Relaxed crystal structures

DyPd2Sn (Fm-3m), relaxed in PBE:
{"group": "Fm-3m", "cell": {"a": 6.793}, "sites": [["Dy", "4a", 0, 0, 0], ["Pd", "8c", 0.25, 0.25, 0.25], ["Sn", "4b", 0.5, 0.5, 0.5]]}

DyPt2Sn (P63/mmc), relaxed in PBE:
{"group": "P6_3/mmc", "cell": {"a": 4.565, "c": 9.099}, "sites": [["Dy", "2c", "1/3", "2/3", 0.25], ["Sn", "2a", 0, 0, 0], ["Pt", "4f", "1/3", "2/3", 0.5894]]}

HfIrSn (P-62m), relaxed in PBE:
{"group": "P-62m", "cell": {"a": 7.359, "c": 3.705}, "sites": [["Hf", "3g", 0.6055, 0, 0.5], ["Sn", "3f", 0.2678, 0, 0], ["Ir", "2c", "1/3", "2/3", 0], ["Ir", "1b", 0, 0, 0.5]]}

HfPt6Sn (Fm-3m), relaxed in PBE:
{"group": "Fm-3m", "cell": {"a": 8.097}, "sites": [["Hf", "4a", 0, 0, 0], ["Sn", "4b", 0.5, 0.5, 0.5], ["Pt", "24d", 0, 0.25, 0.25]]}

Hf3Pt15Sn2 (P4/mmm), relaxed in PBE:
{"group": "P4/mmm", "cell": {"a": 4.043, "c": 20.267}, "sites": [["Hf", "1a", 0, 0, 0], ["Hf", "2g", 0, 0, 0.1992], ["Sn", "2g", 0, 0, 0.3996], ["Pt", "1c", 0.5, 0.5, 0], ["Pt", "2h", 0.5, 0.5, 0.1982], ["Pt", "2h", 0.5, 0.5, 0.3988], ["Pt", "4i", 0, 0.5, 0.099], ["Pt", "4i", 0, 0.5, 0.296], ["Pt", "2e", 0, 0.5, 0.5]]}

Hf3Ir2Pt13Sn2 (P4/mmm), relaxed in PBE:
{"group": "P4/mmm", "cell": {"a": 4.019, "c": 20.347}, "sites": [["Hf", "1a", 0, 0, 0], ["Hf", "2g", 0, 0, 0.1987], ["Sn", "2g", 0, 0, 0.3986], ["Pt", "1c", 0.5, 0.5, 0], ["Ir", "2h", 0.5, 0.5, 0.1982], ["Pt", "2h", 0.5, 0.5, 0.3987], ["Pt", "4i", 0, 0.5, 0.0995], ["Pt", "4i", 0, 0.5, 0.2951], ["Pt", "2e", 0, 0.5, 0.5]]}

Hf3Ir2Pt13Sn2 (P2/m), relaxed in PBE:
{"group": "P2/m", "cell": {"a": 9.091, "b": 4.016, "c": 9.007, "beta": 89.45}, "sites": [["Hf", "1a", 0, 0, 0], ["Hf", "2m", 0.1961, 0, 0.6031], ["Sn", "2m", 0.4003, 0, 0.2002], ["Pt", "1g", 0.5, 0, 0.5], ["Pt", "2m", 0.2926, 0, 0.8963], ["Pt", "2m", 0.0956, 0, 0.2995], ["Ir", "2n", 0.0989, 0.5, 0.7993], ["Pt", "2n", 0.2982, 0.5, 0.4022], ["Pt", "1e", 0.5, 0.5, 0], ["Pt", "2n", 0.1943, 0.5, 0.0968], ["Pt", "2n", 0.3927, 0.5, 0.697], ["Pt", "1f", 0, 0.5, 0.5]]}

Hf3Ir2Pt13Sn2 (P4/mmm), relaxed in PBE:
{"group": "P4/mmm", "cell": {"a": 4.044, "c": 20.085}, "sites": [["Hf", "1a", 0, 0, 0], ["Hf", "2g", 0, 0, 0.2019], ["Sn", "2g", 0, 0, 0.404], ["Pt", "1c", 0.5, 0.5, 0], ["Pt", "2h", 0.5, 0.5, 0.1998], ["Pt", "2h", 0.5, 0.5, 0.4017], ["Pt", "4i", 0, 0.5, 0.1], ["Pt", "4i", 0, 0.5, 0.2989], ["Ir", "2e", 0, 0.5, 0.5]]}

Hf3Ir2Pt13Sn2 (P4mm), relaxed in PBE:
{"group": "P4mm", "cell": {"a": 4.039, "c": 20.148}, "sites": [["Hf", "1a", 0, 0, 0], ["Sn", "1a", 0, 0, 0.1916], ["Hf", "1a", 0, 0, 0.3938], ["Hf", "1a", 0, 0, 0.595], ["Sn", "1a", 0, 0, 0.7976], ["Pt", "1b", 0.5, 0.5, 0.9986], ["Pt", "1b", 0.5, 0.5, 0.1938], ["Pt", "1b", 0.5, 0.5, 0.3952], ["Pt", "1b", 0.5, 0.5, 0.5944], ["Pt", "1b", 0.5, 0.5, 0.7961], ["Ir", "2c", 0.5, 0, 0.0938], ["Pt", "2c", 0.5, 0, 0.2964], ["Pt", "2c", 0.5, 0, 0.4947], ["Pt", "2c", 0.5, 0, 0.6929], ["Pt", "2c", 0.5, 0, 0.8998]]}
